Relaxed structures from a DFT study of these cases:
- MoCl5 adsorbed on a full inhibitor layer of acetic acid (bound by AcOH → C2H3O2* + H*; 3.2 per nm²) on bare C54-TiSi2(001)
- the reaction MoCl5 → MoCl4* + Cl* at a full inhibitor layer of acetic acid (bound by AcOH → C2H3O2* + H*; 3.2 per nm²) on bare C54-TiSi2(001)
- MoCl5 adsorbed on a full inhibitor layer of acetic acid (bound by AcOH → C2H3O2* + H*; 3.2 per nm²), less one molecule per cell, on bare C54-TiSi2(001)
- the reaction MoCl5 → MoCl4* + Cl* at a full inhibitor layer of acetic acid (bound by AcOH → C2H3O2* + H*; 3.2 per nm²), less one molecule per cell, on bare C54-TiSi2(001)

They can include metastable forms and reference structures, such as a clean host or a free molecule. Learned potentials proposed many of the starting structures, and made any amorphous part.

A slab (C10Cl5H20MoO10Si64Ti32, net moment 1 μB), relaxed in r2SCAN+rVV10 with the first 48 atoms held:
142
Lattice="12.5473 0 0 -1.763 12.492 0 0 0 25" pbc="T T F"
Si 4.962 0.254 6
Ti 2.242 0.781 6
Si 12.07 1.307 6
Si 9.447 1.816 6
Ti 6.727 2.342 6
Si 4.008 2.869 6
Si 1.384 3.377 6
Ti 11.212 3.904 6
Si 8.493 4.43 6
Si 5.869 4.939 6
Ti 3.15 5.465 6
Si 0.43 5.992 6
Si 10.354 6.5 6
Ti 7.634 7.027 6
Si 4.915 7.553 6
Si 2.292 8.062 6
Ti -0.428 8.588 6
Si 9.4 9.115 6
Si 6.776 9.623 6
Ti 4.057 10.15 6
Si 1.338 10.676 6
Si -1.286 11.184 6
Ti 8.542 11.711 6
Si 5.822 12.238 6
Ti 0 0 8.127
Si 9.828 0.527 8.127
Si 7.204 1.035 8.127
Ti 4.485 1.562 8.127
Si 1.765 2.088 8.127
Si 11.689 2.596 8.127
Ti 8.97 3.123 8.127
Si 6.25 3.65 8.127
Si 3.627 4.158 8.127
Ti 0.907 4.684 8.127
Si 10.735 5.211 8.127
Si 8.112 5.719 8.127
Ti 5.392 6.246 8.127
Si 2.673 6.773 8.127
Si 0.049 7.281 8.127
Ti 9.877 7.808 8.127
Si 7.158 8.334 8.127
Si 4.534 8.842 8.127
Ti 1.815 9.369 8.127
Si -0.905 9.896 8.127
Si 9.019 10.404 8.127
Ti 6.299 10.931 8.127
Si 3.58 11.457 8.127
Si 0.956 11.965 8.127
Si -0.059 3.646 10.236
Ti 11.654 6.246 10.245
Si 6.346 7.301 10.242
Ti 3.599 7.794 10.212
Si 5.403 9.931 10.249
Si 9.811 11.462 10.211
Si 3.51 0.543 10.287
Si 0.904 1.022 10.348
Ti 10.741 1.572 10.255
Si 8.082 2.059 10.297
Si 5.44 2.592 10.279
Ti 2.683 3.13 10.286
Si 9.83 4.212 10.251
Ti 7.162 4.684 10.299
Si 4.45 5.254 10.345
Si 1.879 5.724 10.295
Si 8.949 6.721 10.277
Si 0.849 8.342 10.277
Si 10.851 8.847 10.315
Ti 8.092 9.332 10.318
Si 2.823 10.378 10.274
Ti 0.053 10.91 10.303
Si 7.152 12.018 10.284
Ti 6.252 0.015 10.377
Si 10.527 3.097 12.218
Si 11.189 0.221 12.344
Si 7.406 3.131 12.341
Si 10.932 7.504 12.307
Si 3.274 9.099 12.324
Si 7.559 10.807 12.265
Si -0.768 12.03 12.332
Si 3.335 1.855 12.36
Ti 4.929 3.916 12.428
Si 2.001 4.417 12.358
Si -0.425 4.94 12.357
Si 6.714 6.072 12.393
Si 4.316 6.806 12.42
Ti 5.908 8.691 12.422
Si 0.895 9.678 12.397
Ti 0.385 2.41 12.487
Ti 1.317 7.029 12.477
Si 8.518 7.899 12.486
Ti 10.132 10.145 12.46
Ti 2.336 11.748 12.465
Ti 8.604 0.827 12.621
Si 5.708 1.388 12.63
Ti 9.497 5.455 12.562
Si 5.027 11.076 12.636
H 9.611 2.292 13.285
H 11.852 1.132 13.448
H 8.442 3.99 13.356
O 2.081 1.632 13.533
O 3.262 4.617 13.54
H 6.11 5.131 13.532
O -0.378 7.736 13.488
H 11.257 5.424 13.554
O 3.698 11.386 13.866
O 5.625 12.253 13.89
C 1.849 0.185 13.962
C 3.4 6.058 13.989
C -0.158 9.165 13.962
O 11.167 9.766 14.001
O 2.142 6.567 14.118
O 1.294 12.08 14.068
C 6.056 0.161 14.223
O 8.561 8.504 14.203
O 6.358 8.697 14.451
Cl 11.944 3.204 14.841
Mo 9.327 3.256 14.78
C 7.506 8.696 14.938
Cl 9.319 5.703 14.985
Cl 9.587 0.831 15.087
C 1.128 0.204 15.283
H 0.193 0.756 15.257
H 5.091 5.585 15.274
C 4.118 6.073 15.312
H 1.401 8.481 15.278
C 0.499 9.09 15.311
Cl 6.976 3.41 15.377
H 4.256 7.111 15.617
H 0.764 10.097 15.632
H -0.841 11.669 15.579
C 5.832 0.417 15.68
H 4.831 0.822 15.833
H 1.788 0.667 16.021
H 3.486 5.566 16.044
H -0.205 8.647 16.021
H 6.564 1.115 16.069
H 4.149 11.955 16.204
C 7.749 8.913 16.386
H 8.525 9.67 16.511
H 8.133 7.985 16.816
H 6.834 9.21 16.888
Cl 9.68 3.328 17.1

A slab (C10Cl5H20MoO10Si64Ti32, net moment 2 μB), relaxed in r2SCAN+rVV10 with the first 48 atoms held:
142
Lattice="12.5473 0 0 -1.763 12.492 0 0 0 25" pbc="T T F"
Si 4.962 0.254 6
Ti 2.242 0.781 6
Si 12.07 1.307 6
Si 9.447 1.816 6
Ti 6.727 2.342 6
Si 4.008 2.869 6
Si 1.384 3.377 6
Ti 11.212 3.904 6
Si 8.493 4.43 6
Si 5.869 4.939 6
Ti 3.15 5.465 6
Si 0.43 5.992 6
Si 10.354 6.5 6
Ti 7.634 7.027 6
Si 4.915 7.553 6
Si 2.292 8.062 6
Ti -0.428 8.588 6
Si 9.4 9.115 6
Si 6.776 9.623 6
Ti 4.057 10.15 6
Si 1.338 10.676 6
Si -1.286 11.184 6
Ti 8.542 11.711 6
Si 5.822 12.238 6
Ti 0 0 8.127
Si 9.828 0.527 8.127
Si 7.204 1.035 8.127
Ti 4.485 1.562 8.127
Si 1.765 2.088 8.127
Si 11.689 2.596 8.127
Ti 8.97 3.123 8.127
Si 6.25 3.65 8.127
Si 3.627 4.158 8.127
Ti 0.907 4.684 8.127
Si 10.735 5.211 8.127
Si 8.112 5.719 8.127
Ti 5.392 6.246 8.127
Si 2.673 6.773 8.127
Si 0.049 7.281 8.127
Ti 9.877 7.808 8.127
Si 7.158 8.334 8.127
Si 4.534 8.842 8.127
Ti 1.815 9.369 8.127
Si -0.905 9.896 8.127
Si 9.019 10.404 8.127
Ti 6.299 10.931 8.127
Si 3.58 11.457 8.127
Si 0.956 11.965 8.127
Ti 10.758 1.543 10.235
Si 9.9 4.136 10.229
Si 6.333 7.309 10.249
Ti 3.598 7.818 10.237
Si 5.415 9.921 10.247
Si 9.805 11.444 10.243
Si 7.201 12.019 10.239
Ti 6.278 0.026 10.334
Si 3.528 0.518 10.317
Si 8.033 2.095 10.274
Si 5.447 2.62 10.254
Ti 2.684 3.118 10.28
Si -0.057 3.627 10.274
Ti 7.171 4.692 10.265
Si 4.442 5.273 10.323
Si 1.849 5.726 10.299
Ti 11.64 6.224 10.28
Si 8.931 6.753 10.259
Si 0.843 8.346 10.296
Si 2.822 10.386 10.258
Ti 0.049 10.901 10.307
Si 0.915 1.009 10.365
Si 10.842 8.858 10.359
Ti 8.069 9.36 10.39
Si 10.244 2.892 12.241
Si 3.409 1.837 12.34
Si 10.868 7.475 12.343
Si 7.504 10.925 12.338
Si 11.169 0.245 12.378
Si 7.663 3.393 12.406
Ti 4.953 3.943 12.386
Si 1.958 4.423 12.352
Si -0.591 4.833 12.435
Ti 9.381 5.392 12.377
Si 6.707 6.026 12.367
Si 4.336 6.816 12.421
Ti 5.953 8.693 12.447
Si 3.324 9.2 12.351
Si 0.936 9.681 12.402
Si 5.038 11.108 12.448
Si -0.768 11.995 12.356
Si 5.84 1.499 12.482
Ti 1.241 6.968 12.475
Ti 2.48 11.73 12.497
Ti 8.578 0.882 12.553
Ti 0.349 2.396 12.579
Si 8.5 7.809 12.617
Ti 10.059 10.153 12.586
H 11.84 1.097 13.531
O 2.15 1.554 13.47
O 3.28 4.624 13.481
H 6.116 4.985 13.519
O -0.406 7.699 13.485
H 8.252 4.407 13.569
H 10.912 5.332 13.609
C 1.936 0.137 13.95
O 4.17 11.698 13.88
H 9.872 0.997 13.961
C 3.418 6.05 13.968
C -0.127 9.121 13.959
O -1.321 9.755 14.021
O 1.389 12.021 14.023
O 2.162 6.568 14.073
C 6.267 0.581 14.186
O 7.665 0.636 14.27
O 8.463 7.981 14.413
O 6.347 8.658 14.443
Cl 0.018 3.298 14.772
Cl 8.686 11.007 14.984
C 7.397 8.34 15.053
C 1.265 0.176 15.289
H 0.339 0.739 15.282
H 4.485 1.07 15.255
H 5.075 5.542 15.271
C 4.101 6.028 15.31
H 1.425 8.392 15.267
C 0.541 9.024 15.303
C 5.562 1.076 15.415
H 5.898 2.094 15.619
H 4.233 7.056 15.65
H 0.832 10.025 15.622
H -0.723 11.65 15.604
Mo 9.283 0.698 15.682
H 1.944 0.641 16.009
Cl 8.601 2.888 16.045
H 3.455 5.496 16.014
H -0.172 8.608 16.019
H 5.8 0.451 16.275
C 7.436 8.283 16.534
H 7.09 7.29 16.84
H 8.452 8.421 16.892
H 6.769 9.034 16.95
Cl 6.231 11.781 16.972
Cl 11.034 1.014 17.123

A slab (C10Cl5H20MoO10Si64Ti32, net moment 1.1 μB), relaxed in r2SCAN+rVV10 with the first 48 atoms held:
142
Lattice="12.5473 0 0 -1.763 12.492 0 0 0 25" pbc="T T F"
Si 4.962 0.254 6
Ti 2.242 0.781 6
Si 12.07 1.307 6
Si 9.447 1.816 6
Ti 6.727 2.342 6
Si 4.008 2.869 6
Si 1.384 3.377 6
Ti 11.212 3.904 6
Si 8.493 4.43 6
Si 5.869 4.939 6
Ti 3.15 5.465 6
Si 0.43 5.992 6
Si 10.354 6.5 6
Ti 7.634 7.027 6
Si 4.915 7.553 6
Si 2.292 8.062 6
Ti -0.428 8.588 6
Si 9.4 9.115 6
Si 6.776 9.623 6
Ti 4.057 10.15 6
Si 1.338 10.676 6
Si -1.286 11.184 6
Ti 8.542 11.711 6
Si 5.822 12.238 6
Ti 0 0 8.127
Si 9.828 0.527 8.127
Si 7.204 1.035 8.127
Ti 4.485 1.562 8.127
Si 1.765 2.088 8.127
Si 11.689 2.596 8.127
Ti 8.97 3.123 8.127
Si 6.25 3.65 8.127
Si 3.627 4.158 8.127
Ti 0.907 4.684 8.127
Si 10.735 5.211 8.127
Si 8.112 5.719 8.127
Ti 5.392 6.246 8.127
Si 2.673 6.773 8.127
Si 0.049 7.281 8.127
Ti 9.877 7.808 8.127
Si 7.158 8.334 8.127
Si 4.534 8.842 8.127
Ti 1.815 9.369 8.127
Si -0.905 9.896 8.127
Si 9.019 10.404 8.127
Ti 6.299 10.931 8.127
Si 3.58 11.457 8.127
Si 0.956 11.965 8.127
Si -0.033 3.631 10.224
Si 9.825 4.21 10.232
Si 6.328 7.307 10.248
Ti 3.603 7.787 10.222
Si 9.811 11.473 10.205
Si 3.524 0.517 10.289
Si 0.92 1.012 10.34
Ti 10.752 1.583 10.277
Si 8.087 2.054 10.297
Si 5.459 2.583 10.27
Ti 2.714 3.102 10.254
Ti 7.164 4.686 10.289
Si 4.455 5.249 10.33
Si 1.868 5.716 10.316
Ti 11.646 6.233 10.259
Si 8.93 6.74 10.261
Si 0.853 8.323 10.293
Si 10.853 8.841 10.307
Ti 8.087 9.341 10.319
Si 5.402 9.931 10.254
Si 2.825 10.37 10.275
Ti 0.056 10.893 10.301
Si 7.158 12.022 10.29
Ti 6.26 0.009 10.38
Si 10.529 3.165 12.246
Si 11.199 0.213 12.346
Si 3.349 1.831 12.34
Si 7.442 3.176 12.325
Si 2.062 4.329 12.316
Si -0.36 4.914 12.341
Si 10.867 7.5 12.298
Si 3.272 9.102 12.331
Si 7.555 10.809 12.274
Si -0.751 12.013 12.328
Ti 4.936 3.907 12.402
Si 6.697 6.048 12.395
Si 4.337 6.791 12.423
Ti 5.907 8.694 12.429
Si 0.893 9.662 12.401
Ti 10.121 10.149 12.439
Ti 0.411 2.392 12.472
Ti 9.373 5.438 12.493
Ti 1.2 6.987 12.532
Si 8.5 7.91 12.492
Ti 2.347 11.724 12.477
Ti 8.626 0.844 12.635
Si 5.73 1.4 12.619
Si 5.038 11.086 12.654
H 9.651 2.303 13.314
H 11.89 1.105 13.441
H 8.427 4.01 13.422
O 2.094 1.609 13.512
O 3.292 4.599 13.512
H 6.116 5.049 13.521
O -0.485 7.784 13.504
H 0.008 5.642 13.626
O 3.724 11.421 13.888
O 5.654 12.281 13.896
C 1.863 0.167 13.96
C 3.432 6.047 13.981
C -0.202 9.189 13.96
O -1.39 9.851 13.997
O 2.186 6.561 14.098
O 1.31 12.072 14.078
C 6.086 0.203 14.217
O 8.542 8.461 14.23
O 6.34 8.685 14.456
Cl 12.076 3.164 14.778
Mo 9.458 3.292 14.806
Cl 9.783 5.715 14.839
C 7.485 8.668 14.953
Cl 9.61 0.86 15.131
H 0.148 0.643 15.225
C 1.139 0.202 15.281
H 5.108 5.536 15.27
C 4.137 6.028 15.311
H 1.315 8.42 15.281
C 0.458 9.091 15.309
Cl 7.191 3.595 15.547
H 4.277 7.058 15.64
H 0.797 10.08 15.612
H -0.718 11.673 15.646
C 5.862 0.515 15.658
H 4.814 0.78 15.806
H 1.738 0.785 15.985
H 6.492 1.338 15.98
H 3.498 5.507 16.028
H -0.27 8.71 16.03
H 4.326 12.112 16.243
C 7.716 8.904 16.4
H 8.327 9.803 16.511
H 8.286 8.072 16.816
H 6.773 9.03 16.924
Cl 9.966 3.392 17.095

A slab (C10H20O10Si64Ti32), relaxed in r2SCAN+rVV10 with the first 48 atoms held:
136
Lattice="12.5473 0 0 -1.763 12.492 0 0 0 25" pbc="T T F"
Si 4.962 0.254 6
Ti 2.242 0.781 6
Si 12.07 1.307 6
Si 9.447 1.816 6
Ti 6.727 2.342 6
Si 4.008 2.869 6
Si 1.384 3.377 6
Ti 11.212 3.904 6
Si 8.493 4.43 6
Si 5.869 4.939 6
Ti 3.15 5.465 6
Si 0.43 5.992 6
Si 10.354 6.5 6
Ti 7.634 7.027 6
Si 4.915 7.553 6
Si 2.292 8.062 6
Ti -0.428 8.588 6
Si 9.4 9.115 6
Si 6.776 9.623 6
Ti 4.057 10.15 6
Si 1.338 10.676 6
Si -1.286 11.184 6
Ti 8.542 11.711 6
Si 5.822 12.238 6
Ti 0 0 8.127
Si 9.828 0.527 8.127
Si 7.204 1.035 8.127
Ti 4.485 1.562 8.127
Si 1.765 2.088 8.127
Si 11.689 2.596 8.127
Ti 8.97 3.123 8.127
Si 6.25 3.65 8.127
Si 3.627 4.158 8.127
Ti 0.907 4.684 8.127
Si 10.735 5.211 8.127
Si 8.112 5.719 8.127
Ti 5.392 6.246 8.127
Si 2.673 6.773 8.127
Si 0.049 7.281 8.127
Ti 9.877 7.808 8.127
Si 7.158 8.334 8.127
Si 4.534 8.842 8.127
Ti 1.815 9.369 8.127
Si -0.905 9.896 8.127
Si 9.019 10.404 8.127
Ti 6.299 10.931 8.127
Si 3.58 11.457 8.127
Si 0.956 11.965 8.127
Ti 10.77 1.548 10.244
Si -0.065 3.648 10.249
Si 9.874 4.133 10.232
Si 6.32 7.309 10.247
Ti 3.587 7.828 10.248
Si 5.404 9.918 10.238
Si 9.805 11.472 10.246
Si 7.201 12.005 10.246
Si 3.539 0.51 10.333
Si 0.949 0.986 10.301
Si 8.051 2.096 10.272
Si 5.45 2.62 10.257
Ti 2.695 3.128 10.268
Ti 7.159 4.703 10.254
Si 4.427 5.277 10.314
Si 1.843 5.736 10.313
Ti 11.638 6.205 10.317
Si 8.936 6.744 10.251
Si 0.839 8.361 10.303
Si 10.841 8.838 10.329
Si 2.807 10.398 10.28
Ti 0.033 10.912 10.32
Ti 6.283 0.036 10.356
Ti 8.07 9.339 10.355
Si 3.405 1.857 12.342
Si 10.403 2.879 12.293
Si 7.549 3.393 12.33
Si 1.948 4.414 12.344
Si 10.86 7.476 12.35
Si 7.49 10.871 12.316
Si 11.221 0.287 12.398
Ti 0.431 2.322 12.361
Ti 4.929 3.955 12.38
Ti 9.373 5.391 12.368
Si 6.689 6.031 12.374
Si 4.318 6.808 12.427
Ti 5.93 8.68 12.427
Si 3.303 9.205 12.372
Si 0.915 9.711 12.421
Ti 10.074 10.123 12.449
Si 5.025 11.085 12.449
Si -0.793 12.04 12.376
Ti 8.612 0.859 12.534
Si 5.843 1.508 12.522
Si -0.588 4.794 12.496
Ti 1.227 6.999 12.486
Ti 2.479 11.76 12.549
Si 8.502 7.835 12.555
H 11.747 1.5 13.512
O 2.108 1.623 13.482
H 9.675 2.196 13.506
H 8.327 4.208 13.507
O 3.246 4.627 13.501
H 6.128 4.948 13.525
O -0.439 7.741 13.514
H 10.902 5.312 13.67
O 4.247 11.707 13.903
C 1.917 0.186 13.967
C 3.383 6.058 13.974
C -0.191 9.173 13.964
O 11.156 9.81 13.992
O 2.13 6.576 14.104
O 1.378 12.105 14.09
C 6.408 0.601 14.19
O 7.79 0.668 14.236
O 8.51 8.289 14.342
O 6.325 8.71 14.46
C 7.445 8.604 15.001
H 0.298 0.871 15.226
H 5.068 5.566 15.247
C 1.206 0.273 15.294
C 4.09 6.042 15.306
H 1.338 8.456 15.298
C 0.457 9.095 15.32
H 4.706 0.911 15.466
C 5.789 1.028 15.495
H 4.219 7.072 15.641
H 0.755 10.097 15.629
H -0.826 11.762 15.621
H 6.041 2.074 15.68
H 1.883 0.725 16.023
H 3.462 5.505 16.023
H -0.265 8.688 16.033
H 6.2 0.42 16.305
C 7.622 8.87 16.456
H 8.225 9.774 16.567
H 8.179 8.055 16.917
H 6.66 9.011 16.939

A slab (C10Cl5H20MoO10Si64Ti32), relaxed in r2SCAN+rVV10 with the first 48 atoms held:
142
Lattice="12.5473 0 0 -1.763 12.492 0 0 0 25" pbc="T T F"
Si 4.962 0.254 6
Ti 2.242 0.781 6
Si 12.07 1.307 6
Si 9.447 1.816 6
Ti 6.727 2.342 6
Si 4.008 2.869 6
Si 1.384 3.377 6
Ti 11.212 3.904 6
Si 8.493 4.43 6
Si 5.869 4.939 6
Ti 3.15 5.465 6
Si 0.43 5.992 6
Si 10.354 6.5 6
Ti 7.634 7.027 6
Si 4.915 7.553 6
Si 2.292 8.062 6
Ti -0.428 8.588 6
Si 9.4 9.115 6
Si 6.776 9.623 6
Ti 4.057 10.15 6
Si 1.338 10.676 6
Si -1.286 11.184 6
Ti 8.542 11.711 6
Si 5.822 12.238 6
Ti 0 0 8.127
Si 9.828 0.527 8.127
Si 7.204 1.035 8.127
Ti 4.485 1.562 8.127
Si 1.765 2.088 8.127
Si 11.689 2.596 8.127
Ti 8.97 3.123 8.127
Si 6.25 3.65 8.127
Si 3.627 4.158 8.127
Ti 0.907 4.684 8.127
Si 10.735 5.211 8.127
Si 8.112 5.719 8.127
Ti 5.392 6.246 8.127
Si 2.673 6.773 8.127
Si 0.049 7.281 8.127
Ti 9.877 7.808 8.127
Si 7.158 8.334 8.127
Si 4.534 8.842 8.127
Ti 1.815 9.369 8.127
Si -0.905 9.896 8.127
Si 9.019 10.404 8.127
Ti 6.299 10.931 8.127
Si 3.58 11.457 8.127
Si 0.956 11.965 8.127
Si -0.067 3.64 10.233
Ti 11.653 6.24 10.241
Si 6.335 7.305 10.229
Ti 3.595 7.802 10.199
Si 5.412 9.937 10.24
Si 9.794 11.482 10.217
Ti 6.25 0.012 10.337
Si 3.528 0.547 10.294
Si 0.903 1.026 10.344
Ti 10.73 1.568 10.289
Si 8.028 2.09 10.336
Si 5.451 2.599 10.289
Ti 2.679 3.136 10.289
Si 9.877 4.152 10.296
Ti 7.174 4.69 10.303
Si 1.875 5.736 10.277
Si 8.949 6.719 10.264
Si 0.841 8.352 10.267
Si 10.838 8.842 10.319
Ti 8.099 9.325 10.305
Si 2.821 10.382 10.257
Ti 0.047 10.912 10.307
Si 7.148 12.045 10.287
Si 4.469 5.232 10.394
Si 7.612 10.829 12.244
Si 3.408 1.845 12.34
Si 10.901 7.462 12.304
Si 3.284 9.129 12.305
Si -0.761 12.029 12.343
Si 11.247 0.257 12.408
Si 10.377 2.993 12.389
Si 7.637 3.298 12.418
Si 1.965 4.479 12.352
Si -0.519 4.87 12.359
Si 6.708 6.122 12.366
Si 4.284 6.851 12.415
Ti 1.256 7.024 12.446
Ti 5.922 8.7 12.406
Si 0.904 9.682 12.392
Ti 10.135 10.148 12.438
Ti 0.433 2.433 12.507
Ti 9.426 5.413 12.514
Si 8.515 7.888 12.497
Ti 2.406 11.747 12.453
Ti 8.624 0.897 12.626
Si 5.822 1.407 12.57
Ti 5.003 3.877 12.614
Si 5.065 11.064 12.605
H 11.933 1.238 13.477
O 2.146 1.568 13.455
O 3.212 4.704 13.51
H 6.105 5.305 13.546
O -0.413 7.728 13.478
H 11.103 5.386 13.564
O 5.71 12.2 13.838
C 1.901 0.156 13.944
C -0.167 9.154 13.95
O 3.76 11.396 13.864
C 3.349 6.119 13.97
O -1.374 9.782 13.976
O 1.337 12.031 14.035
H 7.827 1.953 14.132
H 10.651 2.949 14.132
O 2.082 6.622 14.08
C 6.154 0.149 14.199
O 8.556 8.455 14.227
O 6.355 8.717 14.433
Mo 9.008 3.093 14.485
Cl 9.882 0.754 14.827
Cl 0.313 3.424 14.767
Cl 8.73 5.459 14.84
Cl 5.434 3.331 14.873
C 7.493 8.675 14.941
C 1.212 0.22 15.28
H 0.283 0.784 15.257
H 5.078 5.907 15.286
C 4.038 6.218 15.307
H 1.356 8.435 15.288
C 0.476 9.074 15.305
H 3.983 7.264 15.612
H 0.769 10.076 15.616
H -0.761 11.695 15.607
C 6.012 0.41 15.663
H 4.981 0.678 15.886
H 1.891 0.701 15.989
H 6.671 1.21 15.994
H 3.495 5.599 16.025
H -0.25 8.664 16.013
H 4.506 11.976 16.185
C 7.709 8.868 16.397
H 8.53 9.57 16.552
Cl 8.655 2.992 16.818
H 8.015 7.912 16.831
H 6.801 9.219 16.877

A slab (C10H20O10Si64Ti32), relaxed in r2SCAN+rVV10 with the first 48 atoms held:
136
Lattice="12.5473 0 0 -1.763 12.492 0 0 0 25" pbc="T T F"
Si 4.962 0.254 6
Ti 2.242 0.781 6
Si 12.07 1.307 6
Si 9.447 1.816 6
Ti 6.727 2.342 6
Si 4.008 2.869 6
Si 1.384 3.377 6
Ti 11.212 3.904 6
Si 8.493 4.43 6
Si 5.869 4.939 6
Ti 3.15 5.465 6
Si 0.43 5.992 6
Si 10.354 6.5 6
Ti 7.634 7.027 6
Si 4.915 7.553 6
Si 2.292 8.062 6
Ti -0.428 8.588 6
Si 9.4 9.115 6
Si 6.776 9.623 6
Ti 4.057 10.15 6
Si 1.338 10.676 6
Si -1.286 11.184 6
Ti 8.542 11.711 6
Si 5.822 12.238 6
Ti 0 0 8.127
Si 9.828 0.527 8.127
Si 7.204 1.035 8.127
Ti 4.485 1.562 8.127
Si 1.765 2.088 8.127
Si 11.689 2.596 8.127
Ti 8.97 3.123 8.127
Si 6.25 3.65 8.127
Si 3.627 4.158 8.127
Ti 0.907 4.684 8.127
Si 10.735 5.211 8.127
Si 8.112 5.719 8.127
Ti 5.392 6.246 8.127
Si 2.673 6.773 8.127
Si 0.049 7.281 8.127
Ti 9.877 7.808 8.127
Si 7.158 8.334 8.127
Si 4.534 8.842 8.127
Ti 1.815 9.369 8.127
Si -0.905 9.896 8.127
Si 9.019 10.404 8.127
Ti 6.299 10.931 8.127
Si 3.58 11.457 8.127
Si 0.956 11.965 8.127
Ti 10.769 1.548 10.244
Si -0.065 3.647 10.25
Si 9.875 4.133 10.232
Si 6.319 7.31 10.247
Ti 3.587 7.828 10.248
Si 5.403 9.919 10.238
Si 9.805 11.471 10.245
Si 7.201 12.005 10.246
Si 3.539 0.51 10.333
Si 0.949 0.986 10.302
Si 8.051 2.096 10.271
Si 5.449 2.621 10.257
Ti 2.695 3.128 10.268
Ti 7.159 4.704 10.254
Si 4.427 5.278 10.314
Si 1.842 5.736 10.313
Ti 11.638 6.205 10.316
Si 8.936 6.744 10.251
Si 0.839 8.361 10.303
Si 10.84 8.837 10.329
Si 2.807 10.398 10.28
Ti 0.033 10.911 10.319
Ti 6.284 0.036 10.356
Ti 8.069 9.339 10.356
Si 3.403 1.857 12.343
Si 10.4 2.88 12.295
Si 7.549 3.393 12.329
Si 1.949 4.414 12.345
Si 10.858 7.474 12.35
Si 7.491 10.872 12.317
Si 11.221 0.287 12.397
Ti 0.43 2.323 12.363
Ti 4.927 3.954 12.38
Ti 9.37 5.389 12.369
Si 6.688 6.031 12.374
Si 4.317 6.808 12.426
Ti 5.93 8.68 12.427
Si 3.301 9.205 12.372
Si 0.913 9.711 12.421
Ti 10.075 10.123 12.448
Si 5.025 11.086 12.449
Si -0.792 12.039 12.376
Ti 8.609 0.859 12.534
Si 5.843 1.508 12.521
Si -0.59 4.794 12.495
Ti 1.225 6.998 12.486
Ti 2.478 11.759 12.55
Si 8.501 7.833 12.556
H 11.746 1.491 13.513
O 2.107 1.623 13.484
H 9.674 2.196 13.509
H 8.324 4.209 13.509
O 3.247 4.627 13.502
H 6.124 4.95 13.526
O -0.441 7.739 13.515
H 10.895 5.314 13.666
O 4.246 11.708 13.902
C 1.916 0.185 13.968
C 3.385 6.058 13.974
C -0.193 9.172 13.964
O 11.153 9.808 13.993
O 2.132 6.577 14.102
O 1.378 12.105 14.091
C 6.408 0.603 14.189
O 7.79 0.669 14.237
O 8.509 8.282 14.344
O 6.324 8.71 14.461
C 7.443 8.593 15.004
H 0.3 0.877 15.228
H 5.067 5.565 15.25
C 1.203 0.271 15.293
C 4.09 6.044 15.306
H 1.338 8.455 15.297
C 0.456 9.093 15.32
H 4.704 0.925 15.459
C 5.788 1.031 15.493
H 4.223 7.075 15.637
H 0.751 10.095 15.63
H -0.838 11.76 15.615
H 6.049 2.074 15.682
H 1.884 0.713 16.026
H 3.461 5.513 16.025
H -0.266 8.684 16.033
H 6.19 0.417 16.303
C 7.614 8.817 16.466
H 8.335 9.624 16.614
H 8.039 7.923 16.924
H 6.666 9.071 16.928
